Relaxed crystal structures

ScRu (Pm-3m), relaxed in PBEsol:
{"group": "Pm-3m", "cell": {"a": 3.167}, "sites": [["Sc", "1a", 0, 0, 0], ["Ru", "1b", 0.5, 0.5, 0.5]]}

RuSn (Pm-3m), relaxed in r2SCAN:
{"group": "Pm-3m", "cell": {"a": 3.208}, "sites": [["Ru", "1a", 0, 0, 0], ["Sn", "1b", 0.5, 0.5, 0.5]]}
